Relaxed crystal structures

La2Bi4O9 (C2), relaxed in r2SCANh:
{"group": "C2", "cell": {"a": 18.216, "b": 4.039, "c": 6.903, "beta": 97.25}, "sites": [["La", "4c", 0.2439, 0, 0.7515], ["Bi", "4c", 0.0774, 0.5336, 0.8764], ["Bi", "4c", 0.0861, 0.9959, 0.3494], ["O", "2a", 0, 0.9219, 0], ["O", "4c", 0.103, 0.9372, 0.681], ["O", "4c", 0.1068, 0.5137, 0.2121], ["O", "4c", 0.1957, 0.4985, 0.9115], ["O", "4c", 0.2014, 0.0085, 0.3877]]}

LaNbO4 (C2/c), relaxed in r2SCANh:
{"group": "C2/c", "cell": {"a": 7.376, "b": 11.535, "c": 5.223, "beta": 131.36}, "sites": [["La", "4e", 0, 0.129, 0.25], ["Nb", "4e", 0, 0.6061, 0.25], ["O", "8f", 0.1491, 0.2953, 0.6602], ["O", "8f", 0.2378, 0.4666, 0.1796]]}

RbLaO2 (R-3m), relaxed in r2SCANh:
{"group": "R-3m", "cell": {"a": 3.733, "c": 19.574}, "sites": [["Rb", "3a", 0, 0, 0], ["La", "3b", 0, 0, 0.5], ["O", "6c", 0, 0, 0.2275]]}

La2Zr2O7 (Fd-3m), relaxed in r2SCANh:
{"group": "Fd-3m", "origin": 2, "cell": {"a": 10.796}, "sites": [["La", "16c", 0, 0, 0], ["Zr", "16d", 0.5, 0.5, 0.5], ["O", "8a", 0.125, 0.125, 0.125], ["O", "48f", 0.4185, 0.125, 0.125]]}

La2Zr2O7 (Fd-3m), relaxed in HSEsol:
{"group": "Fd-3m", "origin": 2, "cell": {"a": 10.706}, "sites": [["La", "16c", 0, 0, 0], ["Zr", "16d", 0.5, 0.5, 0.5], ["O", "8a", 0.125, 0.125, 0.125], ["O", "48f", 0.4179, 0.125, 0.125]]}

LaNbO4 (C2/c), relaxed in HSEsol:
{"group": "C2/c", "cell": {"a": 7.219, "b": 11.374, "c": 5.129, "beta": 130.07}, "sites": [["La", "4e", 0, 0.1308, 0.25], ["Nb", "4e", 0, 0.5997, 0.25], ["O", "8f", 0.1477, 0.2963, 0.6606], ["O", "8f", 0.2332, 0.4684, 0.1916]]}

LaLuO3 (Pnma), relaxed in r2SCANh:
{"group": "Pnma", "cell": {"a": 6.005, "b": 8.369, "c": 5.811}, "sites": [["La", "4c", 0.0493, 0.25, 0.4852], ["Lu", "4a", 0, 0, 0], ["O", "4c", 0.4491, 0.25, 0.6206], ["O", "8d", 0.1964, 0.564, 0.6948]]}

La2O3 (P-3m1), relaxed in r2SCANh:
{"group": "P-3m1", "cell": {"a": 3.929, "c": 6.123}, "sites": [["La", "2d", "1/3", "2/3", 0.2464], ["O", "1a", 0, 0, 0], ["O", "2d", "1/3", "2/3", 0.646]]}

La2Be2O5 (C2/c), relaxed in r2SCANh:
{"group": "C2/c", "cell": {"a": 7.519, "b": 7.335, "c": 7.418, "beta": 91.56}, "sites": [["La", "8f", 0.2372, 0.4643, 0.6957], ["Be", "8f", 0.0305, 0.2176, 0.9695], ["O", "4a", 0, 0, 0], ["O", "4c", 0.25, 0.25, 0], ["O", "4e", 0, 0.7496, 0.25], ["O", "8f", 0.0983, 0.3432, 0.4167]]}

LaAsO4 (I41/a), relaxed in r2SCANh:
{"group": "I4_1/a", "origin": 2, "cell": {"a": 5.177, "c": 11.862}, "sites": [["La", "4a", 0, 0.25, 0.125], ["As", "4b", 0, 0.25, 0.625], ["O", "16f", 0.1284, 0.0063, 0.7013]]}

LaB3O6 (C2/c), relaxed in r2SCANh:
{"group": "C2/c", "cell": {"a": 9.926, "b": 8.163, "c": 6.503, "beta": 127.1}, "sites": [["La", "4e", 0, 0.1995, 0.25], ["B", "4e", 0, 0.7783, 0.25], ["B", "8f", 0.2265, 0.4303, 0.0801], ["O", "8f", 0.1029, 0.3123, 0.9892], ["O", "8f", 0.1061, 0.1143, 0.7164], ["O", "8f", 0.2014, 0.4164, 0.496]]}

Lu2O3 (Ia-3), relaxed in r2SCANh:
{"group": "Ia-3", "cell": {"a": 10.355}, "sites": [["Lu", "8b", 0.25, 0.25, 0.25], ["Lu", "24d", 0.9668, 0, 0.25], ["O", "48e", 0.3916, 0.1525, 0.38]]}
